Relaxed structures from a DFT study of the aqueous oxidation of the Si-Si bond of SiH(SiH3)2-SiH3 (a cluster model of silicon) by HOCl; 3 further explicit waters, one-step oxidation

They can include metastable forms and fragments. Learned potentials proposed many of the starting structures.

The reactants' complex (1 Cl, 17 H, 4 O and 4 Si atoms, singlet), relaxed in B3LYP-D4 in a continuum of water:
26
pbc="F F F"
Si -1.076 -1.494 -2.317
Si -2.199 -0.027 -0.864
Si -1.607 2.221 -1.212
Si -1.809 -0.629 1.368
O 1.102 0.394 -0.832
Cl 2.145 0.96 -2.054
O 2.067 -1.942 0.455
O 2.487 -0.394 2.696
O 1.689 1.76 1.258
H -0.361 -0.758 -3.391
H -2.059 -2.406 -2.966
H -0.097 -2.338 -1.585
H -3.665 -0.163 -1.111
H -2.836 3.057 -1.301
H -0.846 2.397 -2.476
H -0.79 2.745 -0.088
H -2.189 -2.048 1.606
H -2.608 0.225 2.29
H -0.376 -0.466 1.71
H 1.314 0.981 -0.016
H 1.349 -2.588 0.54
H 1.687 -1.222 -0.093
H 2.377 -1.037 1.952
H 3.434 -0.401 2.903
H 0.882 2.132 1.647
H 1.985 1.043 1.881

The products' complex (1 Cl, 17 H, 4 O and 4 Si atoms, singlet), relaxed in B3LYP-D4 in a continuum of water:
26
pbc="F F F"
Si 0.863 -2.864 -1.017
Si 0.544 -0.665 -1.78
Si -1.698 0.03 -1.679
Si 2.925 1.162 -1.101
O 1.479 0.371 -0.825
Cl -3.483 0.583 2.826
O 0.457 0.858 1.617
O -1.492 2.462 1.409
O -0.919 -1.087 2.466
H 2.31 -3.207 -1.007
H 0.327 -3.006 0.362
H 0.143 -3.81 -1.911
H 1.049 -0.539 -3.175
H -1.812 1.473 -2.017
H -2.478 -0.766 -2.664
H -2.255 -0.199 -0.323
H 3.239 1.907 0.135
H 3.979 0.165 -1.4
H 2.766 2.085 -2.249
H 0.845 0.67 0.719
H -0.286 1.578 1.505
H -0.049 0.005 1.942
H -1.393 3.269 1.939
H -2.203 1.932 1.863
H -1.054 -1.764 1.783
H -1.803 -0.643 2.582
